Relaxed structures: amorphous SiO2/HfO2 with an oxide layer of 75% Li and 25% Ag

Each slab has the added oxide between SiO2 below and HfO2 above. Learned potentials melted, quenched and relaxed it. DFT then relaxed only its middle, for up to 12 steps.

A slab (Ag2Hf24Li6O100Si24), relaxed in r2SCAN:
156
Lattice="10.5 0 0 0 10.5 0 0 0 28" pbc="T T F"
O 4.233 2.712 5.35
O 6.726 3.791 5.28
O 1.91 1.123 5.739
O 9.252 4.657 5.776
O 4.84 5.424 5.944
Si 5.255 3.833 5.965
O 0.233 6.815 6.093
O 0.331 9.541 6.115
Si 3.357 1.663 6.266
Si 7.985 3.82 6.308
O 4.16 0.255 6.494
O 8.288 2.269 6.626
O 8.543 8.26 6.569
Si 10.364 5.351 6.731
Si 10.164 8.204 6.728
Si 1.011 0.326 6.841
O 1.026 4.237 6.874
O 6.202 9.382 6.968
O 4.175 7.852 7.1
Si 4.406 6.244 7.309
Si 4.647 9.438 7.347
O 10.489 1.35 7.546
O 2.946 2.609 7.547
O 5.408 3.419 7.562
Si 7.622 9.087 7.621
O 7.623 4.59 7.698
O 3.037 5.492 7.7
Si 8.918 1.454 7.864
Si 2.288 4.052 7.875
O 8.337 10.475 7.958
O 1.908 10.267 8.065
O 9.9 5.67 8.264
O 10.433 8.205 8.342
O 5.475 5.844 8.518
Si 6.268 4.406 8.551
O 4.267 9.809 8.888
O 7.386 8.302 9.007
Li 4.069 2.359 9.231
O 8.599 2.178 9.262
Si 10.288 6.881 9.269
O 2.486 3.991 9.526
Si 2.74 10.104 9.454
O 6.462 3.492 9.881
O 1.22 6.79 9.923
O 2.94 1.102 10.125
O 9.097 6.904 10.379
Si 7.739 7.795 10.463
O 1.987 9.145 10.484
Si 7.731 2.595 10.612
O 6.445 6.938 10.902
Si 3.008 4.525 11.036
O 3.704 7.506 11.006
O 4.549 5.103 11.175
Si 2.053 7.408 11.211
O 7.183 1.157 11.276
O 8.157 9.113 11.269
Si 4.966 6.658 11.549
Si 2.516 1.558 11.668
O 8.459 3.475 11.703
O 2.116 5.642 11.745
O 2.959 3.116 11.819
Li 0.691 9.803 11.772
O 0.967 1.258 11.919
Si 7.735 10.395 12.191
O 1.209 7.883 12.542
O 3.468 0.706 12.644
Ag 8.057 5.309 12.714
O 9.109 0.243 12.942
Li 1.069 4.918 13.112
O 5.212 7.117 13.088
O 6.595 9.667 13.175
O 7.785 7.291 13.633
Li 9.362 8.325 13.566
Hf 0.001 1.609 13.835
Si 6.379 8.059 13.799
Si 3.102 0.209 14.162
O 0.634 3.448 14.156
O 3.082 9.104 14.19
O 1.628 0.767 14.554
O 1.959 5.746 14.555
Hf 1.744 7.714 14.68
Li 5.952 10.329 14.994
O 4.299 0.72 15.123
O 10.416 8.433 15.089
O 5.828 8.455 15.26
O 9.371 1.478 15.441
O 3.37 3.087 15.79
Hf 1.779 4.187 15.769
Ag 4.791 4.851 16.156
O 2.843 7.671 16.424
O 0.467 6.613 16.82
Hf 4.532 1.788 16.858
O 0.109 3.464 16.937
O 6.099 3.059 17.049
Hf 4.681 8.432 17.021
Hf 9.925 8.519 17.042
O 0.596 10.26 17.017
O 5.569 10.404 17.087
O 5.413 6.631 17.196
Hf 9.743 1.396 17.337
O 2.527 5.051 17.526
Hf 9.733 5.16 17.616
O 8.524 6.986 17.584
O 8.577 9.998 17.55
O 3.071 1.284 18.072
O 7.976 4.5 18.297
Hf 1.976 6.791 18.276
O 8.04 1.917 18.381
Hf 6.927 0.01 18.536
Hf 6.83 6.419 18.525
Si 6.795 3.215 18.612
O 3.222 8.665 18.577
Hf 1.883 10.273 18.558
Li 1.892 2.943 18.78
O 0.532 8.405 18.824
O 6.095 8.496 18.829
O 0.521 1.395 18.99
O 5.743 1.72 19.015
O 5.782 4.683 19.048
O 0.414 5.29 19.065
O 1.722 3.238 20.618
O 6.972 3.24 20.618
O 1.72 6.728 20.62
O 6.971 6.73 20.62
O 1.718 10.229 20.616
O 6.968 10.234 20.614
O 4.444 3.23 20.818
O 9.693 3.232 20.812
O 4.442 6.728 20.819
O 9.692 6.731 20.816
O 4.44 10.226 20.812
O 9.691 10.232 20.806
Hf 0.306 1.482 21.098
Hf 5.553 1.478 21.1
Hf 0.308 4.981 21.102
Hf 5.559 4.98 21.106
Hf 0.305 8.481 21.099
Hf 5.554 8.478 21.102
Hf 2.97 3.228 22.205
Hf 8.22 3.23 22.202
Hf 2.968 6.725 22.207
Hf 8.22 6.731 22.205
Hf 2.967 10.224 22.203
Hf 8.219 10.23 22.198
O 1.672 1.482 22.572
O 4.112 1.473 22.625
O 6.923 1.484 22.571
O 9.364 1.478 22.623
O 1.675 4.981 22.58
O 4.118 4.976 22.632
O 6.926 4.983 22.581
O 9.367 4.979 22.625
O 1.671 8.477 22.575
O 4.113 8.478 22.63
O 6.924 8.485 22.573
O 9.364 8.484 22.624

A slab (Ag2Hf24Li6O100Si24), relaxed in r2SCAN:
156
Lattice="10.5 0 0 0 10.5 0 0 0 28" pbc="T T F"
O 2.177 1.953 5.146
O 4.917 3.121 5.408
O 10.025 1.533 5.564
O 7.594 2.522 5.661
O 1.139 9.95 5.666
O 7.888 10.375 5.793
Si 1.027 1.058 5.925
Si 3.613 2.255 5.919
O 4.228 0.771 6.093
Si 8.544 1.323 6.209
Si 6.32 3.353 6.245
O 7.317 7.693 6.191
O 6.665 4.953 6.253
O 0.892 7.412 6.405
O 9.104 5.886 6.526
O 3.289 8.769 6.544
O 0.946 4.78 6.747
Si 1.653 8.799 6.714
Si 7.544 6.204 6.833
Si 7.343 9.203 6.794
Si 0.102 6.146 7.055
Si 4.272 9.977 7.063
O 3.107 3.1 7.22
O 5.803 9.532 7.185
O 1.308 1.248 7.53
O 6.145 2.661 7.724
Si 2.081 4.221 7.755
O 8.712 1.345 7.854
O 3.034 5.487 8.11
O 8.376 9.32 8.074
O 1.35 9.315 8.255
O 3.615 0.023 8.448
O 7.179 6.339 8.412
Si 2.012 0.276 8.642
O 10.498 6.438 8.635
Si 8.544 0.18 8.978
O 1.254 3.632 9.039
O 5.224 4.549 9.146
Si 5.988 3.136 9.25
Si 3.811 5.184 9.546
O 7.043 0.269 9.659
O 7.441 3.393 9.91
Si 7.266 6.955 9.892
O 1.967 1.274 9.98
O 6.239 8.183 10.034
O 9.636 0.105 10.118
O 5.125 2.147 10.192
Si 10.048 6.403 10.151
O 8.787 7.464 10.255
Si 1.819 2.886 10.385
O 9.422 4.957 10.534
O 3.141 3.953 10.554
O 3.956 6.297 10.669
Si 6.471 9.652 10.668
Si 7.956 4.458 11.028
O 6.966 5.779 10.986
O 0.761 6.825 11.129
O 5.037 10.183 11.238
Li 9.297 9.194 11.381
Ag 9.428 1.811 11.475
Si 5.014 1.317 11.566
O 1.049 3.074 11.794
O 7.426 9.495 11.958
O 3.657 1.515 12.367
Hf 3.914 5.197 12.428
O 6.327 1.558 12.521
O 7.999 3.777 12.454
Si 0.464 7.087 12.742
Li 4.686 8.393 12.7
O 9.815 8.201 12.845
O 5.052 3.821 13.182
O 10.341 5.697 13.293
Ag 8.063 7.067 13.438
O 0.781 0.291 13.518
O 4.325 6.766 13.499
O 1.696 7.67 13.619
Hf 7.034 0.069 13.691
Hf 0.566 3.933 13.744
O 2.392 5.038 13.66
Hf 2.528 1.123 13.942
O 9.636 2.41 13.855
Hf 6.734 3.464 14.064
Li 0.34 9.021 14.15
O 8.884 10.309 14.227
O 6.955 5.485 14.277
O 5.554 9.374 14.263
Si 10.024 0.932 14.36
O 1.911 2.737 14.683
Hf 2.946 6.596 14.993
O 6.802 1.491 15.115
O 3.086 0.374 15.592
O 0.261 4.419 15.824
O 3.725 8.242 15.85
Si 5.186 8.946 15.785
O 10.476 0.99 15.888
O 6.471 3.813 16.122
Hf 6.856 5.772 16.237
O 4.368 5.749 16.289
O 1.108 6.874 16.265
Li 0.971 2.66 16.381
O 8.819 6.171 16.359
O 6.141 7.773 16.384
Si 10.362 5.768 16.63
Li 4.652 3.829 16.784
O 5.248 10.12 16.902
Hf 6.702 1.235 17.231
O 7.968 10.134 17.358
Hf 9.765 0.427 17.649
Hf 3.291 0.464 17.585
O 4.741 2.013 17.672
O 8.445 2.111 17.747
O 1.512 1.573 17.843
Hf 4.595 7.154 17.93
O 10.413 9.045 18.089
Hf 1.37 7.736 18.228
O 3.023 8.94 18.201
O 0.015 5.949 18.266
O 6.247 6.02 18.297
O 2.951 6.216 18.41
Li 8.475 8.436 18.625
O 3.094 3.591 19.281
O 6.592 3.577 19.308
O 10.123 3.553 19.348
O 6.558 1.066 19.461
O 3.233 1.04 19.569
O 10.032 1.044 19.553
Hf 1.366 2.572 19.713
Hf 4.848 2.604 19.775
Hf 8.345 2.634 19.777
O 1.32 7.013 20.123
O 4.822 7.012 20.118
O 8.334 7.009 20.122
Hf 3.092 5.479 20.32
Hf 6.597 5.476 20.32
Hf 10.092 5.475 20.322
O 1.341 4.49 20.819
O 4.842 4.493 20.817
O 8.341 4.486 20.827
O 1.325 9.583 20.8
O 4.83 9.585 20.788
O 8.325 9.579 20.803
Hf 3.072 0.184 21.337
Hf 6.573 0.184 21.348
Hf 10.071 0.182 21.347
O 1.331 1.52 21.502
O 4.829 1.52 21.504
O 8.332 1.516 21.52
Hf 1.328 7.915 21.929
Hf 4.829 7.92 21.923
Hf 8.331 7.912 21.93
O 3.081 6.665 22.061
O 6.582 6.667 22.058
O 10.082 6.661 22.067
O 3.084 9.107 22.64
O 6.571 9.105 22.649
O 10.077 9.102 22.648

A slab (Ag2Hf24Li6O100Si24), relaxed in r2SCAN:
156
Lattice="10.5 0 0 0 10.5 0 0 0 28" pbc="T T F"
O 7.251 0.693 5.406
O 0.292 7.362 5.436
O 4.544 0.043 5.489
O 9.718 9.804 5.521
O 3.735 7.748 5.631
O 1.915 9.595 5.561
O 5.562 2.706 5.879
O 0.119 4.393 5.854
Si 5.759 1.071 6.043
Si 0.486 8.895 6.006
Si 3.477 9.357 6.011
Si 8.717 0.44 6.137
O 9.642 1.796 6.136
O 4.323 5.068 6.136
Si 0.344 5.976 6.333
Si 3.5 6.407 6.593
Si 10.071 3.192 6.848
Si 5.507 4.121 6.751
O 1.92 6.02 6.81
O 6.832 5.11 6.883
O 9.479 6.137 7.262
O 5.866 0.78 7.639
O 8.721 3.647 7.613
O 0.529 8.757 7.64
O 3.595 9.379 7.64
O 8.28 10.356 7.609
Si 8.234 5.179 7.75
O 4.152 6.838 8.02
O 6.113 8.684 8.025
O 0.654 3.058 8.064
O 5.189 3.599 8.259
Si 6.819 10.139 8.292
Si 4.563 8.34 8.444
O 0.574 0.648 8.636
Si 0.458 9.596 9.012
Ag 3.607 2.925 9.122
Si 0.601 2.083 9.32
O 7.883 5.567 9.292
O 7 10.256 9.875
O 4.335 8.508 10.011
O 9.769 8.999 9.984
O 1.734 9.532 10.073
O 1.941 2.392 10.214
O 9.901 2.223 10.39
Si 7.829 5.024 10.805
O 7.016 3.616 11.004
O 9.387 4.65 11.232
Si 6.906 10.222 11.467
Si 4.43 8.471 11.605
Si 9.597 8.766 11.607
Si 9.84 3.178 11.723
Si 1.829 9.808 11.661
O 7.078 6.056 11.784
Si 2.19 2.387 11.851
O 6.658 1.206 11.971
O 5.605 9.479 12.027
O 8.27 9.579 12.069
O 2.161 0.808 12.202
O 4.82 7.048 12.192
O 9.578 7.254 12.158
O 3.006 8.888 12.247
Si 7.116 2.683 12.325
O 3.499 3.13 12.336
O 0.389 9.475 12.337
O 0.811 3.07 12.43
O 8.723 2.596 12.741
Si 6.181 6.657 12.998
O 6.31 3.17 13.623
Si 9.729 6.398 13.589
O 0.659 5.614 13.671
O 8.598 5.351 13.979
O 6.894 7.622 14.012
Hf 4.388 3.627 14.126
O 5.375 5.628 14.112
Ag 1.582 8.02 14.5
Li 8.607 3.605 14.62
O 9.829 7.609 14.739
Li 1.142 1.41 14.785
Li 8.135 8.693 14.832
O 2.621 2.668 14.863
O 3.195 5.134 14.975
O 10.306 2.847 15.14
Hf 1.222 4.315 15.09
Li 7.347 5.982 15.176
Si 4.271 6.362 15.241
O 3.604 7.779 15.176
O 4.92 3.145 15.991
O 0.843 5.784 16.5
O 5.07 6.186 16.633
O 1.358 0.898 16.652
O 8.139 3.497 16.669
O 4.772 0.863 16.825
O 8.116 1.056 16.775
O 8.149 6.224 16.819
Hf 9.882 7.329 16.826
Hf 3.147 2.188 16.905
O 8.652 8.894 16.914
Hf 6.465 2.297 17.105
Hf 9.905 2.306 17.085
O 1.345 3.385 17.07
Li 2.607 7.646 17.314
Li 6.663 7.407 17.427
O 0.811 8.534 17.477
O 3.523 3.667 18.173
O 6.372 9.059 18.234
Hf 8.129 4.913 18.298
O 3.153 9.082 18.25
Hf 1.42 10.206 18.285
Hf 8.064 10.19 18.259
O 6.354 3.787 18.424
Hf 1.179 4.942 18.364
Hf 4.76 5.185 18.387
Hf 4.752 10.14 18.402
O 9.876 3.716 18.539
O 9.987 0.768 18.664
O 2.902 6.153 18.743
O 10.003 6.293 18.747
O 2.974 1.111 18.781
O 6.491 1.097 18.812
O 6.504 6.244 18.901
O 1.228 5.104 20.462
O 4.727 5.102 20.46
O 8.225 5.104 20.463
O 1.229 10.355 20.46
O 4.726 10.351 20.461
O 8.225 10.354 20.458
O 1.228 2.381 20.655
O 4.727 2.378 20.656
O 8.226 2.38 20.655
O 1.226 7.629 20.654
O 4.727 7.626 20.655
O 8.226 7.629 20.655
Hf 2.976 1.264 20.947
Hf 6.476 1.264 20.946
Hf 9.976 1.266 20.942
Hf 2.975 6.513 20.944
Hf 6.475 6.513 20.946
Hf 9.976 6.515 20.947
Hf 1.228 3.849 22.046
Hf 4.727 3.848 22.044
Hf 8.227 3.849 22.046
Hf 1.228 9.099 22.042
Hf 4.727 9.097 22.045
Hf 8.227 9.1 22.042
O 2.977 5.14 22.417
O 6.474 5.14 22.418
O 9.976 5.143 22.419
O 2.976 10.39 22.418
O 6.477 10.39 22.417
O 9.976 10.392 22.412
O 2.977 2.699 22.473
O 6.477 2.699 22.472
O 9.977 2.701 22.47
O 2.976 7.949 22.469
O 6.477 7.949 22.471
O 9.977 7.952 22.47

A slab (Ag2Hf24Li6O100Si24), relaxed in r2SCAN:
156
Lattice="10.5 0 0 0 10.5 0 0 0 27" pbc="T T F"
O 6.674 5.241 5.024
O 9.338 4.465 5.165
O 5.724 2.921 5.268
O 8.583 6.984 5.254
O 5.652 0.36 5.398
O 0.932 2.723 5.541
O 3.814 4.537 5.479
O 0.122 8.522 5.496
O 7.84 9.416 5.492
O 5.369 8.294 5.644
O 1.144 0.239 5.739
Si 5.435 4.437 5.723
Si 8.158 5.497 5.654
O 3.397 1.702 5.831
O 3.029 6.829 5.86
Si 9.041 8.372 5.91
Si 5.002 1.686 6.014
Si 0.051 3.935 6.118
Si 6.322 9.556 6.058
Si 1.845 1.586 6.241
O 1.177 5.092 6.341
Si 1.333 9.261 6.342
Si 2.759 5.348 6.442
O 2.973 9.179 6.385
Si 4.019 7.942 6.476
O 5.596 4.886 7.285
O 8.157 5.403 7.281
O 9.838 3.473 7.513
O 8.956 8.503 7.532
O 5.412 1.902 7.559
O 6.14 9.698 7.676
O 1.737 1.59 7.861
O 4.577 7.365 7.913
O 0.969 8.95 7.899
O 3.217 5.222 8.025
Si 8.679 4.283 8.332
Si 4.744 5.787 8.338
Si 9.995 9.21 8.544
O 9.903 0.354 8.594
O 7.448 3.324 8.79
Si 6.157 2.314 8.943
Si 0.711 1.234 9.069
O 4.055 10.31 9.135
Si 5.651 9.99 9.154
O 6.49 0.838 9.651
O 9.49 4.792 9.656
O 5.414 5.975 9.799
O 0.357 2.537 9.926
O 5.038 2.982 9.892
O 9.764 8.56 9.999
O 1.529 0.251 10.063
O 5.837 8.691 10.053
Si 3.065 10.391 10.41
Si 10.289 3.821 10.729
Si 6.053 7.216 10.696
O 7.664 7.016 10.754
Ag 1.093 7.333 10.997
O 2.977 9.003 11.207
O 3.576 1.159 11.295
Si 8.714 8.235 11.283
Si 4.554 2.516 11.397
O 1.016 4.589 11.479
O 9.239 3.364 11.836
O 3.425 3.599 11.832
O 7.933 9.507 11.793
Li 7.135 0.814 11.876
O 2.941 6.252 11.879
O 5.479 7.272 12.203
O 5.785 2.265 12.344
Si 2.438 4.785 12.311
O 9.577 7.344 12.306
Li 8.495 5.756 12.414
Li 2.077 1.608 12.536
Hf 3.661 8.002 12.791
Li 6.664 8.967 13.143
O 4.941 9.737 13.189
O 0.818 2.367 13.736
Hf 9.389 3.016 13.821
O 2.336 4.588 13.939
Ag 0.569 7.327 13.884
O 8.027 1.555 14.012
O 8.441 4.792 14.022
O 3.507 1.533 14.058
Li 5.861 2.706 14.148
O 2.654 9.517 14.101
Si 3.954 0 14.207
O 2.699 7.125 14.384
O 7.439 9.449 14.79
Hf 2.235 2.729 15.137
Si 7.834 0.474 15.211
O 4.262 3.696 15.636
O 9.795 3.542 15.749
Hf 3.175 5.613 15.744
O 9.63 7.036 15.655
O 4.654 7.135 15.812
O 4.373 10.215 15.76
O 9.249 0.071 15.947
Hf 8.578 5.242 16.011
Hf 2.938 8.543 16.086
O 6.725 1.09 16.234
Hf 8.442 8.464 16.348
O 1.89 4.235 16.549
O 1.304 1.761 16.628
O 7.042 4.05 16.617
O 7.323 6.742 16.638
O 2.169 6.873 16.881
O 1.601 9.593 16.931
Hf 5.343 3.601 17.345
Hf 5.465 0.05 17.443
Hf 0.115 0.199 17.462
Hf 0.272 3.494 17.509
Hf 5.633 7.251 17.518
O 6.786 9.01 17.526
Li 0.441 7.06 17.674
O 9.663 5.189 17.841
O 4.532 5.392 17.836
O 4.548 1.812 17.942
O 4.242 8.824 17.895
O 9.589 8.907 17.939
O 9.616 1.905 18.049
O 0.309 0.102 19.605
O 5.558 0.094 19.6
O 0.303 3.611 19.602
O 5.552 3.597 19.595
O 0.311 7.117 19.612
O 5.559 7.092 19.603
O 3.028 0.101 19.797
O 8.278 0.101 19.801
O 3.022 3.6 19.788
O 8.275 3.607 19.795
O 3.029 7.103 19.8
O 8.281 7.105 19.807
Hf 4.139 1.851 20.077
Hf 9.388 1.856 20.082
Hf 4.143 5.35 20.078
Hf 9.393 5.355 20.091
Hf 4.144 8.851 20.084
Hf 9.397 8.856 20.096
Hf 1.555 0.104 21.19
Hf 6.804 0.099 21.188
Hf 1.555 3.604 21.185
Hf 6.801 3.6 21.183
Hf 1.56 7.105 21.195
Hf 6.806 7.098 21.191
O 0.254 1.863 21.556
O 2.698 1.855 21.607
O 5.503 1.85 21.554
O 7.945 1.852 21.607
O 2.705 5.35 21.606
O 5.507 5.343 21.557
O 7.95 5.348 21.616
O 0.262 5.359 21.565
O 5.509 8.847 21.561
O 0.26 8.863 21.576
O 2.704 8.856 21.612
O 7.95 8.852 21.618

A slab (Ag2Hf24Li6O100Si24), relaxed in r2SCAN:
156
Lattice="10.5 0 0 0 10.5 0 0 0 28" pbc="T T F"
O 9.456 5.36 5.401
O 6.75 5.894 5.423
O 4.896 7.964 5.397
O 4.37 0.25 5.698
O 0.571 7.324 5.697
O 1.628 4.806 5.783
O 2.514 9.02 5.799
O 4.18 5.397 5.855
Si 5.356 6.507 6.016
O 3.513 2.834 6.142
Si 0.357 5.767 6.136
Si 4.083 9.208 6.121
O 6.089 2.103 6.164
Si 8.049 5.33 6.228
O 0.042 10.028 6.151
Si 1.043 8.726 6.358
Si 4.574 1.642 6.515
Si 3.06 4.377 6.456
O 7.927 3.803 6.736
O 8.487 1.21 6.933
Si 7.349 2.369 7.145
Si 9.803 0.37 7.355
O 8.207 6.273 7.548
O 5.62 6.753 7.599
O 4.476 9.098 7.702
O 0.142 5.611 7.757
O 1.114 8.47 7.95
O 4.504 1.344 8.12
O 0.369 1.413 8.06
O 2.906 4.525 8.079
Si 4.758 7.742 8.536
O 9.441 9.755 8.484
O 6.78 2.412 8.681
Si 9.351 6.058 8.662
O 3.315 7.041 8.702
Si 0.017 8.71 9.108
Si 5.556 1.565 9.334
Si 2.907 5.606 9.277
O 9.71 7.391 9.541
Si 0.611 1.101 9.712
O 9.126 4.796 9.66
O 5.545 8.07 9.912
O 5.971 0.162 10.039
O 1.507 5.871 10.058
O 0.573 9.913 10.127
O 4.047 5.179 10.335
O 10.153 2.26 10.355
O 2.068 1.246 10.452
O 4.92 2.461 10.508
Si 9.562 3.733 10.84
Si 5.292 9.399 10.818
O 3.657 9.545 10.778
Si 2.647 0.098 11.492
Si 1.132 5.83 11.647
O 0.239 4.472 11.748
O 8.284 3.495 11.765
Si 4.4 2.361 12.024
Si 3.918 5.083 11.952
O 3.401 3.571 12.301
Li 6.681 4.129 12.311
O 5.907 9.265 12.312
O 3.691 0.977 12.424
O 2.594 5.913 12.38
O 0.417 7.045 12.423
O 5.316 5.414 12.626
O 1.749 9.912 12.628
O 5.688 2.513 13.008
Ag 9.138 2.957 13.586
Hf 1.554 8.279 13.811
Li 9.746 6.491 13.901
Si 5.76 9.384 13.958
O 4.215 9.192 14.345
Li 3.019 0.32 14.361
O 6.26 0.419 14.426
Si 5.634 1.941 14.552
Ag 5.243 5.995 14.641
O 2.804 7.049 14.723
O 10.346 8.066 14.794
O 6.808 8.439 14.772
O 4.085 2.018 15.092
O 10.441 2.812 15.167
Li 8.074 10.221 15.287
O 6.666 2.866 15.373
Li 1.824 5.702 15.447
O 10.397 5.527 15.5
O 1.98 9.427 15.518
Li 0.035 1.327 16.193
Si 10.402 4.048 16.165
Hf 3.448 8.342 16.228
O 8.641 1.054 16.735
O 5.221 6.635 16.724
Hf 10.221 7.616 16.698
O 8.652 9.035 16.693
O 5.258 9.296 16.724
O 1.82 1.249 16.871
O 8.42 6.569 16.866
Hf 6.872 8.05 16.9
Hf 3.427 2.355 17.047
O 1.312 4.067 17.04
O 1.78 6.98 17.047
Hf 7.289 2.454 17.231
O 9.124 3.824 17.229
O 5.334 1.574 17.266
O 3.689 4.207 17.831
O 0.148 9.146 18.117
O 6.764 4.159 18.228
O 3.296 9.337 18.167
Hf 1.643 0.002 18.425
Hf 8.475 5.36 18.427
Hf 1.864 5.519 18.371
Hf 5.171 5.481 18.389
Hf 5.176 10.41 18.403
Hf 8.809 10.351 18.366
O 6.95 9.296 18.548
O 10.399 6.19 18.74
O 3.426 1.331 18.898
O 7.16 1.296 18.927
O 6.885 6.628 18.9
O 10.409 1.114 18.95
O 3.521 6.518 18.985
O 1.704 0.072 20.546
O 5.214 0.073 20.548
O 1.704 5.323 20.547
O 5.211 5.324 20.549
O 8.705 0.071 20.551
O 8.705 5.32 20.55
O 1.704 2.596 20.739
O 5.206 2.598 20.741
O 8.703 2.596 20.747
O 1.706 7.847 20.739
O 5.208 7.848 20.742
O 8.707 7.846 20.744
Hf 3.456 1.484 21.03
Hf 6.955 1.48 21.036
Hf 10.454 1.481 21.033
Hf 3.457 6.733 21.03
Hf 6.957 6.731 21.034
Hf 10.455 6.732 21.032
Hf 1.705 4.067 22.128
Hf 5.206 4.067 22.131
Hf 8.705 4.067 22.134
Hf 1.708 9.317 22.129
Hf 5.21 9.317 22.131
Hf 8.708 9.316 22.133
O 3.457 0.11 22.499
O 6.956 0.107 22.509
O 10.456 0.109 22.506
O 3.455 5.359 22.5
O 6.955 5.357 22.507
O 10.454 5.359 22.505
O 3.454 2.919 22.554
O 6.953 2.917 22.561
O 10.456 2.919 22.558
O 3.457 8.169 22.556
O 6.957 8.166 22.56
O 10.459 8.169 22.556

A slab (Ag2Hf24Li6O100Si24), relaxed in r2SCAN:
156
Lattice="10.5 0 0 0 10.5 0 0 0 28" pbc="T T F"
O 3.771 7.743 5.341
O 9.585 5.311 5.445
O 9.933 0.17 5.62
O 9.465 2.635 5.568
O 1.26 6.575 5.619
O 5.697 9.625 5.622
O 1.648 9.165 5.719
O 7.476 1.032 5.982
Si 2.315 7.725 6.038
O 9.752 8.157 5.998
O 6.062 6.858 6.113
Si 5.131 8.196 6.128
Si 10.224 6.617 6.183
Si 9.016 1.282 6.336
O 4.958 1.707 6.319
Si 0.182 9.459 6.335
Si 6.038 0.501 6.445
Si 9.757 3.975 6.373
O 5.662 4.224 6.687
O 0.708 3.971 7.09
Si 4.71 3.021 7.257
O 3.136 3.356 7.285
Si 5.891 5.716 7.287
O 8.655 4.036 7.562
O 2.402 7.455 7.648
O 4.741 8.423 7.699
O 9.818 6.382 7.755
O 0.458 9.829 7.911
O 6.136 0.165 8.005
O 9.345 1.273 7.956
Si 1.774 3.389 8.155
O 4.539 5.926 8.178
O 7.151 5.95 8.276
Si 8.667 5.42 8.396
Si 3.788 7.325 8.455
O 1.317 1.88 8.586
Si 0.189 0.711 8.745
O 5.104 2.772 8.801
O 1.708 4.354 9.463
Si 5.668 0.086 9.55
O 9.454 4.623 9.643
O 4.133 0.441 9.958
O 3.57 7.674 9.983
O 0.091 0.53 10.348
Si 5.616 2.695 10.321
O 5.812 9.118 10.301
O 6.501 1.268 10.376
Si 0.364 4.521 10.383
O 8.53 6.872 10.468
Li 6.879 7.475 10.52
O 6.486 4.001 10.741
Si 4.461 8.427 11.11
O 4.381 2.482 11.349
O 0.328 3.092 11.26
O 0.401 5.799 11.372
Si 0.695 1.473 11.535
Si 3.819 0.723 11.617
Si 9.375 6.42 11.732
O 2.259 1.256 11.839
O 3.547 9.509 11.871
O 5.167 7.292 11.982
Si 7.152 4.239 12.231
O 8.678 4.929 12.307
Li 6.785 1.158 12.566
O 7.645 2.785 12.716
Li 3.56 3.341 12.759
O 4.897 0.711 12.927
O 10.324 1.327 12.886
O 9.454 7.376 12.998
O 6.183 5.08 13.174
Hf 9.674 3.212 13.326
Ag 7.651 7.912 13.841
O 0.776 4.194 13.901
Hf 4.888 6.492 13.887
O 2.914 6.995 14.009
Li 2.151 8.82 14.066
O 3.744 4.522 14.197
Ag 9.438 10.025 14.207
O 7.189 0.539 14.465
O 5.634 8.358 14.453
Hf 5.185 10.233 14.696
Hf 1.994 5.445 14.804
O 8.926 2.698 15.034
O 0.496 8.671 14.96
O 3.193 10.224 14.967
Si 7.611 1.832 15.399
O 6.277 2.744 15.493
Hf 4.733 3.844 15.933
O 5.27 5.909 15.866
O 0.433 6.136 16.057
Si 0.023 7.746 16.132
O 3.282 2.527 16.213
O 8.967 7.779 16.607
Hf 2.878 0.68 16.665
O 2.825 5.379 16.709
O 4.973 0.271 16.763
O 8.049 1.193 16.819
O 0.984 0.256 17.118
O 1.02 7.984 17.495
O 4.775 8.151 17.541
Hf 4.627 6.255 17.799
O 5.178 4.214 17.896
Hf 1.228 5.878 18.051
O 0.745 3.943 18.239
O 7.08 9.291 18.276
Hf 8.185 0.459 18.546
Hf 8.284 7.678 18.473
Hf 5.075 9.796 18.501
O 3.054 9.989 18.566
Hf 1.041 9.605 18.653
Li 4.271 2.892 18.807
Li 6.847 4.492 18.783
O 2.49 1.931 18.885
O 6.584 6.47 18.888
O 9.535 9.418 18.892
Si 1.002 2.572 18.97
O 2.896 6.403 19.037
O 9.892 6.499 19.026
O 6.335 1.083 19.1
O 10.17 1.577 19.052
O 1.132 2.78 20.658
O 4.638 2.779 20.652
O 8.136 2.78 20.655
O 1.137 8.031 20.668
O 4.639 8.032 20.669
O 8.14 8.034 20.67
O 1.136 0.253 20.856
O 4.637 0.252 20.855
O 8.137 0.253 20.863
O 1.138 5.505 20.856
O 4.638 5.505 20.852
O 8.137 5.507 20.857
Hf 2.887 1.369 21.139
Hf 6.386 1.368 21.14
Hf 9.886 1.371 21.144
Hf 2.888 6.622 21.149
Hf 6.387 6.623 21.148
Hf 9.888 6.623 21.15
Hf 1.136 4.034 22.242
Hf 4.637 4.032 22.237
Hf 8.135 4.032 22.241
Hf 1.137 9.287 22.251
Hf 4.636 9.286 22.252
Hf 8.137 9.285 22.255
O 2.888 2.74 22.608
O 6.385 2.738 22.609
O 9.883 2.74 22.615
O 2.887 7.993 22.622
O 6.388 7.99 22.624
O 9.889 7.992 22.626
O 2.888 5.181 22.67
O 6.384 5.179 22.67
O 9.886 5.18 22.67
O 2.886 10.436 22.673
O 6.383 10.434 22.676
O 9.888 10.435 22.677
